Relaxed structures: C2/m CuAl(10-1) on R-3c IrF3(0001)

2 cells of CuAl(10-1) on 4 of IrF3(0001), with [010] along [10-10]; the film is strained by +4.2% and −0.2% in the plane and −1.0% along its normal. The learned potential PET-MAD placed the film on the substrate, for up to three pairs of terminations. DFT then relaxed up to 6 Å on each side of the interface, with the rest of the substrate held and the rest of the film rigid, and the same atoms of each slab alone.

The interface (40 Al, 40 Cu, 96 F and 32 Ir atoms), relaxed in r2SCAN+rVV10:
208
Lattice="0 8.4665 0 -9.7763 0 0 0 0 44.8" pbc="T T F"
F -5.89 3.085 6.949
F -1.002 3.085 6.949
F -6.735 5.854 7.027
F -1.847 5.854 7.027
Ir -5.022 4.928 7.187
Ir -0.134 4.928 7.187
F -8.259 3.816 7.312
F -3.371 3.816 7.312
F -9.058 6.734 7.368
F -4.17 6.734 7.368
F -6.682 8.405 7.365
F -1.794 8.405 7.365
F -8.799 1.347 7.551
F -3.911 1.347 7.551
Ir -9.532 2.783 8.496
Ir -4.644 2.783 8.496
Ir -7.396 7.048 8.472
Ir -2.508 7.048 8.472
F -5.668 1.48 9.626
F -0.78 1.48 9.626
F -5.715 7.103 9.6
F -0.826 7.103 9.6
F -8.168 5.569 9.677
F -3.28 5.569 9.677
F -8.084 2.677 9.84
F -3.195 2.677 9.84
F -5.617 4.165 9.801
F -0.728 4.165 9.801
F -8.091 8.415 9.761
F -3.203 8.415 9.761
Ir -4.891 0.01 10.832
Ir -0.003 0.01 10.832
Ir -7.311 4.212 10.877
Ir -2.423 4.212 10.877
F -8.987 1.455 12.006
F -4.099 1.455 12.006
F -6.467 2.822 12.006
F -1.579 2.822 12.006
F -8.987 4.19 12.006
F -4.099 4.19 12.006
F -6.543 5.688 12.006
F -1.655 5.688 12.006
F -8.911 7.056 12.006
F -4.023 7.056 12.006
F -6.543 8.423 12.006
F -1.655 8.423 12.006
Ir -7.332 1.411 13.14
Ir -2.444 1.411 13.14
Ir -4.888 5.644 13.14
Ir 0 5.644 13.14
F -8.197 0 14.273
F -3.309 0 14.273
F -5.678 1.367 14.273
F -0.789 1.367 14.273
F -8.122 2.866 14.273
F -3.234 2.866 14.273
F -5.753 4.233 14.273
F -0.865 4.233 14.273
F -8.122 5.601 14.273
F -3.234 5.601 14.273
F -5.678 7.099 14.273
F -0.789 7.099 14.273
Ir -4.888 2.822 15.407
Ir 0 2.822 15.407
Ir -7.332 7.056 15.407
Ir -2.444 7.056 15.407
F -6.543 0.044 16.541
F -1.655 0.044 16.541
F -8.911 1.411 16.541
F -4.023 1.411 16.541
F -6.543 2.778 16.541
F -1.655 2.778 16.541
F -8.987 4.277 16.541
F -4.099 4.277 16.541
F -6.467 5.644 16.541
F -1.579 5.644 16.541
F -8.987 7.012 16.541
F -4.099 7.012 16.541
Ir -4.888 0 17.674
Ir 0 0 17.674
Ir -7.332 4.233 17.674
Ir -2.444 4.233 17.674
F -5.676 1.454 18.806
F -0.78 1.477 18.789
F -8.174 2.782 18.796
F -3.282 2.768 18.782
F -5.659 4.197 18.769
F -0.775 4.274 18.817
F -8.132 5.686 18.818
F -3.258 5.673 18.811
F -5.777 7.067 18.816
F -8.155 8.363 18.845
F -3.236 8.372 18.824
F -0.855 7.097 18.872
Ir -7.325 1.359 19.932
Ir -2.421 1.366 19.926
Ir -4.914 5.643 19.928
Ir -9.752 5.692 19.995
F -6.472 2.854 20.942
F -1.64 2.883 20.982
F -8.867 4.198 21.018
F -3.935 4.223 20.973
F -6.651 5.722 21.002
F -4.015 1.225 21.117
F -8.95 1.268 21.119
F -1.702 5.7 21.071
F -4.129 7.056 21.101
F -6.458 8.411 21.091
F -1.602 8.429 21.132
F -8.913 7.107 21.229
Ir -4.793 2.79 22.059
Ir -0.003 2.812 22.108
Ir -2.526 7.073 22.283
Ir -7.237 7.065 22.38
F -5.631 4.439 22.814
F -0.855 4.347 23.029
F -5.687 1.324 23.129
F -8.128 2.699 23.316
F -3.272 2.811 23.346
F -0.874 1.5 23.409
F -3.289 0.051 23.504
F -8.001 5.65 23.621
F -3.414 5.685 23.57
F -5.681 6.777 23.749
F -1.078 7.483 23.699
F -7.75 0.103 23.8
Al -6.962 1.676 24.299
Al -5.023 5.154 24.283
Al -1.864 0.539 24.451
Ir -0.704 4.91 24.996
Al -8.073 4.584 25.087
Cu -3.304 3.191 25.77
Ir -6.101 3.365 25.868
Cu -3.511 7.348 26.218
Al -0.796 3.084 26.492
Al -0.813 7.144 26.492
Al -4.576 1.248 26.64
Cu -2.094 0.927 26.763
Cu -9.39 0.929 27.044
Al -4.539 5.125 26.961
Cu -2.171 5.199 27.038
Cu -6.885 1.015 27.062
Cu -9.336 5.209 27.243
Cu -6.871 5.322 27.395
Al -7.993 3.088 27.738
Al -8.065 7.398 27.77
Cu -5.457 7.423 27.945
Cu -5.453 3.122 28.297
Al -2.997 3.075 28.295
Al -2.937 7.254 28.464
Al -1.128 0.969 29.066
Al -1.146 5.197 29.167
Cu -8.244 1.009 29.286
Cu -8.312 5.239 29.397
Al -5.561 0.989 29.511
Al -5.582 5.267 29.634
Cu -6.908 7.378 30.224
Al -9.299 3.092 30.327
Cu -6.937 3.107 30.271
Al -9.301 7.379 30.316
Cu -4.398 3.109 30.437
Cu -4.424 7.374 30.398
Cu -1.887 3.087 30.534
Cu -1.878 7.361 30.633
Al -3.188 1 31.166
Al -3.188 5.234 31.166
Cu -0.551 0.994 31.487
Cu -0.551 5.228 31.487
Al -7.744 1.018 31.694
Al -7.744 5.251 31.694
Al -5.918 3.097 32.453
Al -5.918 7.33 32.453
Cu -3.333 3.12 32.66
Cu -3.333 7.353 32.66
Al -0.693 3.112 32.981
Al -0.693 7.345 32.981
Cu -2.019 0.999 33.517
Cu -2.019 5.232 33.517
Cu -9.246 0.996 33.716
Cu -9.246 5.229 33.716
Al -4.372 0.996 33.834
Al -4.372 5.229 33.834
Cu -6.761 0.993 33.951
Cu -6.761 5.227 33.951
Al -8.127 3.111 34.559
Al -8.127 7.344 34.559
Cu -5.388 3.114 34.755
Cu -5.388 7.347 34.755
Al -2.786 3.115 35.048
Al -2.786 7.348 35.048
Al -0.918 1 35.678
Al -0.918 5.233 35.678
Cu -8.23 0.995 36.182
Cu -8.23 5.229 36.182
Al -5.659 0.993 36.434
Al -5.659 5.226 36.434
Cu -6.881 3.111 36.722
Cu -6.881 7.345 36.722
Cu -4.36 3.109 36.998
Cu -4.36 7.342 36.998
Al -9.204 3.111 37.315
Cu -1.849 3.109 37.271
Al -9.204 7.344 37.315
Cu -1.849 7.342 37.271
Al -3.118 0.992 37.464
Al -3.118 5.225 37.464
Cu -0.605 0.993 37.988
Cu -0.605 5.226 37.988

The strained slab of C2/m CuAl(10-1) alone (40 Al and 40 Cu atoms), relaxed in r2SCAN+rVV10:
80
Lattice="0 8.4665 0 -9.7763 0 0 0 0 25.92" pbc="T T F"
Al -7.727 5.133 6.525
Al -8.357 2.459 6.646
Al -5.986 7.151 7.018
Al -5.863 3.011 7.108
Cu -3.423 2.963 7.427
Cu -3.435 7.188 7.431
Al -0.917 2.973 7.798
Al -0.855 7.171 7.949
Al -4.506 0.843 8.102
Al -4.476 5.084 8.125
Cu -2.116 0.837 8.261
Cu -2.098 5.073 8.281
Cu -9.388 0.88 8.379
Cu -6.89 0.891 8.398
Cu -9.355 5.038 8.412
Cu -6.776 5.062 8.803
Al -8.09 7.209 9.055
Al -8.067 2.975 9.29
Cu -5.498 7.209 9.485
Cu -5.463 2.943 9.56
Al -2.983 2.964 9.772
Al -2.992 7.217 9.77
Al -1.1 0.89 10.445
Al -1.114 5.059 10.462
Cu -8.255 0.838 10.665
Cu -8.33 5.096 10.737
Al -5.598 0.848 10.928
Al -5.56 5.075 11.023
Cu -6.934 2.967 11.635
Cu -6.941 7.198 11.605
Al -9.314 7.217 11.702
Cu -4.426 2.946 11.823
Al -9.311 2.95 11.765
Cu -4.437 7.211 11.79
Cu -1.902 2.966 11.951
Cu -1.902 7.203 11.951
Al -3.205 0.849 12.541
Al -3.205 5.082 12.541
Cu -0.568 0.843 12.862
Cu -0.568 5.076 12.862
Al -7.76 0.867 13.069
Al -7.76 5.1 13.069
Al -5.934 2.946 13.829
Al -5.934 7.179 13.829
Cu -3.35 2.969 14.035
Cu -3.35 7.202 14.035
Al -0.71 2.961 14.356
Al -0.71 7.194 14.356
Cu -2.035 0.848 14.893
Cu -2.035 5.081 14.893
Cu -9.262 0.845 15.091
Cu -9.262 5.078 15.091
Al -4.388 0.845 15.209
Al -4.388 5.078 15.209
Cu -6.777 0.842 15.326
Cu -6.777 5.075 15.326
Al -8.143 2.959 15.935
Al -8.143 7.193 15.935
Cu -5.404 2.963 16.13
Cu -5.404 7.196 16.13
Al -2.802 2.964 16.423
Al -2.802 7.197 16.423
Al -0.934 0.849 17.053
Al -0.934 5.082 17.053
Cu -8.246 0.844 17.557
Cu -8.246 5.077 17.557
Al -5.675 0.842 17.81
Al -5.675 5.075 17.81
Cu -6.898 2.96 18.097
Cu -6.898 7.194 18.097
Cu -4.376 2.958 18.374
Cu -4.376 7.191 18.374
Cu -1.865 2.958 18.646
Cu -1.865 7.191 18.646
Al -9.22 2.96 18.69
Al -9.22 7.193 18.69
Al -3.134 0.841 18.84
Al -3.134 5.074 18.84
Cu -0.621 0.841 19.364
Cu -0.621 5.075 19.364

The interface (40 Al, 40 Cu, 96 F and 32 Ir atoms), relaxed in r2SCAN+rVV10:
208
Lattice="0 8.4665 0 -9.7763 0 0 0 0 44.8" pbc="T T F"
F -8.791 0.244 6.873
F -3.903 0.244 6.873
F -7.937 3.008 7.002
F -3.049 3.008 7.002
Ir -9.651 2.086 7.13
Ir -4.763 2.086 7.13
F -6.418 0.984 7.241
F -1.53 0.984 7.241
F -5.606 3.898 7.321
F -0.717 3.898 7.321
F -7.985 5.57 7.321
F -3.096 5.57 7.321
F -5.883 6.98 7.506
F -0.995 6.98 7.506
Ir -7.262 4.221 8.428
Ir -2.374 4.221 8.428
Ir -5.135 8.421 8.431
Ir -0.247 8.421 8.431
F -6.492 2.744 9.622
F -1.604 2.744 9.622
F -8.941 4.272 9.551
F -4.053 4.272 9.551
F -8.997 7.122 9.57
F -4.108 7.122 9.57
F -9.043 1.344 9.737
F -4.155 1.344 9.737
F -6.568 5.597 9.708
F -1.68 5.597 9.708
F -6.565 8.319 9.793
F -1.677 8.319 9.793
Ir -7.351 1.391 10.826
Ir -2.463 1.391 10.826
Ir -9.768 5.655 10.778
Ir -4.88 5.655 10.778
F -8.197 0 11.957
F -3.309 0 11.957
F -5.678 1.367 11.957
F -0.789 1.367 11.957
F -8.122 2.866 11.957
F -3.234 2.866 11.957
F -5.753 4.233 11.957
F -0.865 4.233 11.957
F -8.122 5.601 11.957
F -3.234 5.601 11.957
F -5.678 7.099 11.957
F -0.789 7.099 11.957
Ir -4.888 2.822 13.09
Ir 0 2.822 13.09
Ir -7.332 7.056 13.09
Ir -2.444 7.056 13.09
F -6.543 0.044 14.224
F -1.655 0.044 14.224
F -8.911 1.411 14.224
F -4.023 1.411 14.224
F -6.543 2.778 14.224
F -1.655 2.778 14.224
F -8.987 4.277 14.224
F -4.099 4.277 14.224
F -6.467 5.644 14.224
F -1.579 5.644 14.224
F -8.987 7.012 14.224
F -4.099 7.012 14.224
Ir -4.888 0 15.357
Ir 0 0 15.357
Ir -7.332 4.233 15.357
Ir -2.444 4.233 15.357
F -5.678 1.455 16.491
F -0.789 1.455 16.491
F -8.197 2.822 16.491
F -3.309 2.822 16.491
F -5.678 4.19 16.491
F -0.789 4.19 16.491
F -8.122 5.688 16.491
F -3.234 5.688 16.491
F -5.753 7.056 16.491
F -0.865 7.056 16.491
F -8.122 8.423 16.491
F -3.234 8.423 16.491
Ir -7.332 1.411 17.625
Ir -2.444 1.411 17.625
Ir -4.888 5.644 17.625
Ir 0 5.644 17.625
F -1.712 5.654 18.698
F -1.589 8.41 18.692
F -8.96 1.318 18.783
F -4.096 1.401 18.769
F -6.508 2.848 18.764
F -1.661 2.85 18.759
F -8.896 4.248 18.761
F -4.054 4.271 18.84
F -6.503 5.621 18.847
F -8.903 7.072 18.766
F -4.165 7.106 18.803
F -6.473 8.444 18.757
Ir -9.761 2.811 19.832
Ir -4.886 2.814 19.945
Ir -2.482 7.082 19.888
Ir -7.297 7.082 19.993
F -0.857 4.363 20.739
F -0.837 1.285 20.873
F -8.048 2.914 20.878
F -0.768 6.97 20.926
F -3.236 0.079 21.041
F -5.667 1.27 21
F -8.131 0.093 21.066
F -3.212 2.882 21.057
F -5.687 4.236 21.15
F -8.175 5.763 21.248
F -3.351 5.816 21.183
F -5.751 7.067 21.322
Ir -2.313 4.344 22.088
Ir -0.034 8.398 22.111
Ir -7.348 4.209 22.256
Ir -4.782 0.098 22.356
F -1.273 2.884 22.871
F -6.473 2.652 23.088
F -1.29 5.705 23.177
F -9.064 1.371 23.271
F -3.895 1.605 23.291
F -1.658 8.205 23.345
F -9 7.121 23.522
F -9.001 4.39 23.574
F -6.245 0.126 23.709
F -3.429 4.434 23.834
F -6.672 5.118 23.946
F -3.908 7.483 23.946
Al -9.772 5.806 24.413
Ir -2.109 1.843 24.572
Ir -7.122 1.933 24.925
Al -9.508 1.927 24.967
Al -2.472 7.907 25.046
Al -2.512 4.066 25.424
Al -7.293 4.286 25.561
Cu -5.008 8.145 25.944
Cu -4.897 3.886 26.144
Cu -1.381 6.1 26.447
Al -7.457 8.321 26.435
Al -3.569 1.706 26.567
Cu -8.666 6.07 26.75
Cu -6.174 6.096 26.824
Al -3.804 6.053 26.922
Cu -5.92 1.822 27.049
Cu -1.234 1.858 27.082
Cu -8.482 1.985 27.149
Al -0.131 4.03 27.669
Al -0.115 8.136 27.684
Cu -2.731 3.952 27.948
Cu -2.651 8.095 27.909
Al -5.187 8.175 28.299
Al -5.325 3.978 28.398
Al -7.151 6.071 28.978
Al -7.016 1.777 29.1
Cu -9.726 6.047 29.123
Cu -9.676 1.817 29.217
Al -2.588 1.79 29.343
Al -2.579 6.031 29.454
Cu -1.26 3.932 30.122
Cu -1.247 8.139 30.126
Al -8.65 3.939 30.205
Cu -3.737 3.914 30.307
Al -8.654 8.137 30.263
Cu -3.725 8.152 30.299
Cu -6.272 8.136 30.499
Cu -6.301 3.941 30.568
Al -4.958 1.806 31.065
Al -4.958 6.039 31.065
Cu -7.595 1.812 31.386
Cu -7.595 6.045 31.386
Al -0.402 1.788 31.593
Al -0.402 6.021 31.593
Al -2.228 3.943 32.353
Al -2.228 8.176 32.353
Cu -4.813 3.92 32.559
Cu -4.813 8.153 32.559
Al -7.453 3.928 32.88
Al -7.453 8.161 32.88
Cu -6.127 1.807 33.417
Cu -6.127 6.041 33.417
Cu -8.677 1.81 33.615
Cu -8.677 6.044 33.615
Al -3.774 1.81 33.733
Al -3.774 6.044 33.733
Cu -1.385 1.813 33.85
Cu -1.385 6.046 33.85
Al -0.02 3.929 34.459
Al -0.02 8.162 34.459
Cu -2.759 3.926 34.654
Cu -2.759 8.159 34.654
Al -5.36 3.924 34.947
Al -5.36 8.157 34.947
Al -7.229 1.806 35.577
Al -7.229 6.04 35.577
Cu -9.693 1.811 36.081
Cu -9.693 6.044 36.081
Al -2.488 1.813 36.334
Al -2.488 6.047 36.334
Cu -1.265 3.928 36.621
Cu -1.265 8.161 36.621
Cu -3.787 3.93 36.898
Cu -3.787 8.164 36.898
Al -8.719 3.928 37.214
Cu -6.297 3.93 37.17
Al -8.719 8.162 37.214
Cu -6.297 8.163 37.17
Al -5.029 1.814 37.364
Al -5.029 6.047 37.364
Cu -7.542 1.813 37.888
Cu -7.542 6.047 37.888

The interface (40 Al, 40 Cu, 96 F and 32 Ir atoms), relaxed in r2SCAN+rVV10:
208
Lattice="0 8.4665 0 -9.7763 0 0 0 0 44.8" pbc="T T F"
F -5.89 3.085 6.962
F -1.002 3.085 6.962
F -6.735 5.854 7.039
F -1.847 5.854 7.039
Ir -5.022 4.928 7.2
Ir -0.134 4.928 7.2
F -8.259 3.816 7.325
F -3.371 3.816 7.325
F -9.058 6.734 7.38
F -4.17 6.734 7.38
F -6.682 8.405 7.377
F -1.794 8.405 7.377
F -8.799 1.347 7.564
F -3.911 1.347 7.564
Ir -9.532 2.783 8.508
Ir -4.644 2.783 8.508
Ir -7.396 7.048 8.485
Ir -2.508 7.048 8.485
F -5.668 1.48 9.638
F -0.78 1.48 9.638
F -5.715 7.103 9.613
F -0.826 7.103 9.613
F -8.168 5.569 9.689
F -3.28 5.569 9.689
F -5.617 4.165 9.813
F -0.728 4.165 9.813
F -8.091 8.415 9.774
F -3.203 8.415 9.774
F -8.084 2.677 9.853
F -3.195 2.677 9.853
Ir -4.891 0.01 10.844
Ir -0.003 0.01 10.844
Ir -7.311 4.212 10.889
Ir -2.423 4.212 10.889
F -8.987 1.455 12.018
F -4.099 1.455 12.018
F -6.467 2.822 12.018
F -1.579 2.822 12.018
F -8.987 4.19 12.018
F -4.099 4.19 12.018
F -6.543 5.688 12.018
F -1.655 5.688 12.018
F -8.911 7.056 12.018
F -4.023 7.056 12.018
F -6.543 8.423 12.018
F -1.655 8.423 12.018
Ir -7.332 1.411 13.152
Ir -2.444 1.411 13.152
Ir -4.888 5.644 13.152
Ir 0 5.644 13.152
F -8.197 0 14.286
F -3.309 0 14.286
F -5.678 1.367 14.286
F -0.789 1.367 14.286
F -8.122 2.866 14.286
F -3.234 2.866 14.286
F -5.753 4.233 14.286
F -0.865 4.233 14.286
F -8.122 5.601 14.286
F -3.234 5.601 14.286
F -5.678 7.099 14.286
F -0.789 7.099 14.286
Ir -4.888 2.822 15.419
Ir 0 2.822 15.419
Ir -7.332 7.056 15.419
Ir -2.444 7.056 15.419
F -6.543 0.044 16.553
F -1.655 0.044 16.553
F -8.911 1.411 16.553
F -4.023 1.411 16.553
F -6.543 2.778 16.553
F -1.655 2.778 16.553
F -8.987 4.277 16.553
F -4.099 4.277 16.553
F -6.467 5.644 16.553
F -1.579 5.644 16.553
F -8.987 7.012 16.553
F -4.099 7.012 16.553
Ir -4.888 0 17.687
Ir 0 0 17.687
Ir -7.332 4.233 17.687
Ir -2.444 4.233 17.687
F -0.819 1.445 18.831
F -5.652 1.455 18.839
F -8.148 2.755 18.799
F -3.314 2.815 18.814
F -5.66 4.215 18.804
F -0.79 4.185 18.818
F -8.095 5.689 18.826
F -3.27 5.686 18.812
F -0.867 7.081 18.848
F -8.086 8.429 18.784
F -5.736 7.067 18.866
F -3.274 8.422 18.896
Ir -9.762 5.646 19.916
Ir -7.295 1.363 19.973
Ir -2.459 1.431 19.987
Ir -4.894 5.636 19.993
F -8.853 4.13 20.917
F -1.737 5.674 20.932
F -8.854 7.132 20.931
F -1.615 2.918 21.045
F -8.923 1.253 21.137
F -6.528 2.837 21.128
F -4.05 4.165 21.081
F -6.56 5.589 21.111
F -1.603 0.056 21.165
F -4.066 1.41 21.227
F -6.451 8.421 21.165
F -4.189 7.013 21.298
Ir -9.725 2.792 22.129
Ir -4.924 2.864 22.31
Ir -7.358 7.001 22.281
Ir -2.428 7.018 22.253
F -0.591 7.167 23.049
F -0.892 4.252 23.122
F -8.089 2.554 23.335
F -3.235 5.556 23.336
F -5.918 4.257 23.448
F -3.243 2.853 23.489
F -5.797 1.533 23.645
F -8.275 5.731 23.591
F -0.912 1.833 23.681
F -8.257 8.238 23.656
F -6.038 6.721 23.816
F -2.963 8.24 23.82
Al -1.766 3.293 24.368
Al -9.352 6.994 24.486
Al -7.107 2.067 24.733
Al -6.384 5.267 24.968
Cu -3.837 5.552 25.464
Ir -1.242 5.566 25.563
Al -2.642 7.75 25.584
Cu -3.91 1.511 25.95
Cu -5.115 7.581 26.306
Cu -5.118 3.605 26.36
Ir -7.605 3.577 26.51
Cu -7.654 7.779 26.496
Cu -0.431 3.409 26.708
Cu -0.397 7.806 26.682
Al -2.815 3.589 26.758
Al -8.907 5.605 27.035
Cu -6.212 1.301 27.12
Al -8.873 1.412 27.131
Cu -1.714 1.327 27.435
Al -4.238 5.782 27.836
Cu -1.724 5.56 27.897
Al -3.957 0.393 28.009
Al -6.237 7.548 28.529
Al -6.165 3.488 28.554
Cu -8.826 3.456 28.827
Cu -8.787 7.631 28.771
Al -1.631 7.703 29.078
Al -1.6 3.397 29.186
Al -7.672 1.3 29.696
Cu -0.288 1.285 29.699
Al -7.717 5.526 29.761
Cu -0.292 5.575 29.806
Cu -5.323 1.297 29.92
Cu -2.788 1.33 29.914
Cu -5.359 5.503 30.025
Cu -2.836 5.553 29.973
Al -4.056 3.41 30.645
Al -4.056 7.643 30.645
Cu -6.693 3.404 30.966
Cu -6.693 7.638 30.966
Al -9.277 3.428 31.173
Al -9.277 7.661 31.173
Al -1.327 1.273 31.933
Al -1.327 5.507 31.933
Cu -3.911 1.296 32.139
Cu -3.911 5.53 32.139
Al -6.551 1.288 32.46
Al -6.551 5.522 32.46
Cu -5.223 3.408 33.019
Cu -5.223 7.641 33.019
Cu -7.76 3.406 33.182
Cu -7.76 7.639 33.182
Al -2.87 3.405 33.316
Al -2.87 7.638 33.316
Cu -0.503 3.403 33.381
Cu -0.503 7.636 33.381
Al -8.921 1.288 34.031
Al -8.921 5.521 34.031
Cu -1.787 1.29 34.309
Cu -1.787 5.524 34.309
Al -4.446 1.289 34.524
Al -4.446 5.522 34.524
Al -6.316 3.406 35.199
Al -6.316 7.64 35.199
Cu -8.802 3.406 35.434
Cu -8.802 7.639 35.434
Al -1.624 3.405 35.932
Al -1.624 7.638 35.932
Cu -2.92 1.289 36.508
Cu -0.379 1.289 36.489
Cu -2.92 5.522 36.508
Cu -0.379 5.523 36.489
Cu -5.411 1.287 36.746
Cu -5.411 5.52 36.746
Al -7.805 1.288 36.892
Al -7.805 5.521 36.892
Al -4.166 3.403 37.022
Al -4.166 7.636 37.022
Cu -6.728 3.404 37.545
Cu -6.728 7.638 37.545
Al -9.284 3.404 37.825
Al -9.284 7.637 37.825

The strained slab of C2/m CuAl(10-1) alone (40 Al and 40 Cu atoms), relaxed in r2SCAN+rVV10:
80
Lattice="0 8.4665 0 -9.7763 0 0 0 0 25.6" pbc="T T F"
Al -1.118 1.229 6.518
Al -1.118 5.466 6.518
Cu -3.659 1.23 6.789
Cu -3.659 5.465 6.789
Al -6.221 1.232 7.321
Al -6.221 5.465 7.321
Al -2.579 3.347 7.435
Al -2.58 7.58 7.446
Cu -4.983 3.348 7.597
Cu -4.984 7.581 7.596
Cu -7.475 3.348 7.821
Cu -7.474 7.582 7.822
Cu -0.241 3.348 7.876
Cu -0.24 7.581 7.874
Al -8.781 1.232 8.446
Al -8.78 5.465 8.446
Cu -1.597 1.231 8.918
Cu -1.596 5.466 8.918
Al -4.078 1.231 9.139
Al -4.078 5.458 9.139
Al -5.923 3.346 9.824
Al -5.922 7.579 9.824
Cu -8.602 3.348 10.035
Cu -8.603 7.582 10.034
Al -1.475 3.349 10.306
Al -1.474 7.583 10.309
Cu -0.128 1.237 10.972
Cu -0.129 5.47 10.972
Al -7.535 1.232 11.052
Al -7.535 5.465 11.052
Cu -2.635 1.232 11.166
Cu -2.635 5.465 11.167
Cu -5.176 1.228 11.308
Cu -5.176 5.462 11.308
Al -3.863 3.348 11.892
Al -3.863 7.581 11.892
Cu -6.5 3.342 12.213
Cu -6.5 7.575 12.213
Al -9.084 3.366 12.42
Al -9.084 7.599 12.42
Al -1.133 1.211 13.18
Al -1.133 5.444 13.18
Cu -3.718 1.234 13.386
Cu -3.718 5.467 13.386
Al -6.358 1.226 13.707
Al -6.358 5.459 13.707
Cu -5.03 3.346 14.266
Cu -5.03 7.579 14.266
Cu -7.566 3.344 14.429
Cu -7.566 7.577 14.429
Al -2.677 3.342 14.562
Cu -0.31 3.341 14.627
Al -2.677 7.576 14.562
Cu -0.31 7.574 14.627
Al -8.728 1.225 15.278
Al -8.728 5.458 15.278
Cu -1.594 1.228 15.555
Cu -1.594 5.461 15.555
Al -4.253 1.226 15.771
Al -4.253 5.46 15.771
Al -6.123 3.344 16.445
Al -6.123 7.577 16.445
Cu -8.609 3.344 16.681
Cu -8.609 7.577 16.681
Al -1.431 3.342 17.179
Al -1.431 7.576 17.179
Cu -0.186 1.227 17.735
Cu -0.186 5.46 17.735
Cu -2.727 1.226 17.755
Cu -2.727 5.459 17.755
Cu -5.218 1.224 17.993
Cu -5.218 5.457 17.993
Al -7.612 1.225 18.139
Al -7.612 5.458 18.139
Al -3.973 3.34 18.268
Al -3.973 7.574 18.268
Cu -6.535 3.342 18.792
Cu -6.535 7.575 18.792
Al -9.091 3.341 19.072
Al -9.091 7.575 19.072
